Relaxed structures: Pb4SSe3

In Pb4SSe3, every Pb atom was replaced by Ge, Cd, Sn or Hg. Each began in the structure of Pb4SSe3, and the atoms and the lattice relaxed within its symmetry.

Pb4SSe3 (R-3m), relaxed in rev-vdW-DF2 (CP2K):
{"group": "R-3m", "cell": {"a": 4.383, "c": 42.945}, "sites": [["Pb", "6c", 0, 0, 0.1273], ["Pb", "6c", 0, 0, 0.3758], ["S", "3b", 0, 0, 0.5], ["Se", "3a", 0, 0, 0], ["Se", "6c", 0, 0, 0.2485]]}

Ge4SSe3 (R-3m), unstable to distortion according to a learned potential, relaxed in HSE06 (our DFT code):
{"group": "R-3m", "cell": {"a": 3.935, "c": 38.525}, "sites": [["Ge", "6c", 0, 0, 0.1275], ["Ge", "6c", 0, 0, 0.3758], ["S", "3b", 0, 0, 0.5], ["Se", "3a", 0, 0, 0], ["Se", "6c", 0, 0, 0.2483]]}

Ge4SSe3 (R-3m), unstable to distortion according to a learned potential, relaxed in rev-vdW-DF2 (CP2K):
{"group": "R-3m", "cell": {"a": 3.987, "c": 39.026}, "sites": [["Ge", "6c", 0, 0, 0.1276], ["Ge", "6c", 0, 0, 0.3759], ["S", "3b", 0, 0, 0.5], ["Se", "3a", 0, 0, 0], ["Se", "6c", 0, 0, 0.2482]]}

Cd4SSe3 (R-3m), relaxed in PBEsol (our DFT code):
{"group": "R-3m", "cell": {"a": 3.935, "c": 38.668}, "sites": [["Cd", "6c", 0, 0, 0.1275], ["Cd", "6c", 0, 0, 0.3759], ["S", "3b", 0, 0, 0.5], ["Se", "3a", 0, 0, 0], ["Se", "6c", 0, 0, 0.2484]]}

Cd4SSe3 (R-3m), relaxed in r2SCAN (our DFT code):
{"group": "R-3m", "cell": {"a": 3.98, "c": 38.993}, "sites": [["Cd", "6c", 0, 0, 0.1273], ["Cd", "6c", 0, 0, 0.3758], ["S", "3b", 0, 0, 0.5], ["Se", "3a", 0, 0, 0], ["Se", "6c", 0, 0, 0.2484]]}

Cd4SSe3 (R-3m), relaxed in HSE06 (our DFT code):
{"group": "R-3m", "cell": {"a": 3.98, "c": 38.999}, "sites": [["Cd", "6c", 0, 0, 0.1273], ["Cd", "6c", 0, 0, 0.3758], ["S", "3b", 0, 0, 0.5], ["Se", "3a", 0, 0, 0], ["Se", "6c", 0, 0, 0.2484]]}

Cd4SSe3 (R-3m), relaxed in rev-vdW-DF2 (CP2K):
{"group": "R-3m", "cell": {"a": 4.004, "c": 39.337}, "sites": [["Cd", "6c", 0, 0, 0.1275], ["Cd", "6c", 0, 0, 0.3759], ["S", "3b", 0, 0, 0.5], ["Se", "3a", 0, 0, 0], ["Se", "6c", 0, 0, 0.2483]]}

Sn4SSe3 (R-3m), relaxed in PBEsol (our DFT code):
{"group": "R-3m", "cell": {"a": 4.172, "c": 40.817}, "sites": [["S", "3b", 0, 0, 0.5], ["Se", "3a", 0, 0, 0], ["Se", "6c", 0, 0, 0.2482], ["Sn", "6c", 0, 0, 0.1277], ["Sn", "6c", 0, 0, 0.3759]]}

Sn4SSe3 (R-3m), relaxed in HSE06 (our DFT code):
{"group": "R-3m", "cell": {"a": 4.218, "c": 41.304}, "sites": [["S", "3b", 0, 0, 0.5], ["Se", "3a", 0, 0, 0], ["Se", "6c", 0, 0, 0.2484], ["Sn", "6c", 0, 0, 0.1275], ["Sn", "6c", 0, 0, 0.3758]]}

Sn4SSe3 (R-3m), relaxed in rev-vdW-DF2 (CP2K):
{"group": "R-3m", "cell": {"a": 4.278, "c": 41.888}, "sites": [["S", "3b", 0, 0, 0.5], ["Se", "3a", 0, 0, 0], ["Se", "6c", 0, 0, 0.2484], ["Sn", "6c", 0, 0, 0.1274], ["Sn", "6c", 0, 0, 0.3758]]}

Hg4SSe3 (R-3m), unstable to distortion according to a learned potential, relaxed in r2SCAN (our DFT code):
{"group": "R-3m", "cell": {"a": 4.015, "c": 39.484}, "sites": [["Hg", "6c", 0, 0, 0.1274], ["Hg", "6c", 0, 0, 0.3759], ["S", "3b", 0, 0, 0.5], ["Se", "3a", 0, 0, 0], ["Se", "6c", 0, 0, 0.2485]]}

Hg4SSe3 (R-3m), unstable to distortion according to a learned potential, relaxed in HSE06 (our DFT code):
{"group": "R-3m", "cell": {"a": 4.006, "c": 39.469}, "sites": [["Hg", "6c", 0, 0, 0.1274], ["Hg", "6c", 0, 0, 0.3759], ["S", "3b", 0, 0, 0.5], ["Se", "3a", 0, 0, 0], ["Se", "6c", 0, 0, 0.2485]]}

Hg4SSe3 (R-3m), unstable to distortion according to a learned potential, relaxed in rev-vdW-DF2 (CP2K):
{"group": "R-3m", "cell": {"a": 4.051, "c": 39.823}, "sites": [["Hg", "6c", 0, 0, 0.1276], ["Hg", "6c", 0, 0, 0.376], ["S", "3b", 0, 0, 0.5], ["Se", "3a", 0, 0, 0], ["Se", "6c", 0, 0, 0.2484]]}

Sn4SSe3 (R-3m), held on the lattice of Pb4SSe3, relaxed in PBEsol (our DFT code):
{"group": "R-3m", "cell": {"a": 4.279, "c": 41.919}, "sites": [["S", "3b", 0, 0, 0.5], ["Se", "3a", 0, 0, 0], ["Se", "6c", 0, 0, 0.2484], ["Sn", "6c", 0, 0, 0.1275], ["Sn", "6c", 0, 0, 0.3758]]}

Sn4SSe3 (R-3m), held on the lattice of Pb4SSe3, relaxed in r2SCAN (our DFT code):
{"group": "R-3m", "cell": {"a": 4.332, "c": 42.438}, "sites": [["S", "3b", 0, 0, 0.5], ["Se", "3a", 0, 0, 0], ["Se", "6c", 0, 0, 0.2485], ["Sn", "6c", 0, 0, 0.1273], ["Sn", "6c", 0, 0, 0.3758]]}

Sn4SSe3 (R-3m), held on the lattice of Pb4SSe3, relaxed in HSE06 (our DFT code):
{"group": "R-3m", "cell": {"a": 4.327, "c": 42.404}, "sites": [["S", "3b", 0, 0, 0.5], ["Se", "3a", 0, 0, 0], ["Se", "6c", 0, 0, 0.2485], ["Sn", "6c", 0, 0, 0.1273], ["Sn", "6c", 0, 0, 0.3758]]}

Sn4SSe3 (R-3m), held on the lattice of Pb4SSe3, relaxed in rev-vdW-DF2 (CP2K):
{"group": "R-3m", "cell": {"a": 4.382, "c": 42.938}, "sites": [["S", "3b", 0, 0, 0.5], ["Se", "3a", 0, 0, 0], ["Se", "6c", 0, 0, 0.2485], ["Sn", "6c", 0, 0, 0.1273], ["Sn", "6c", 0, 0, 0.3758]]}
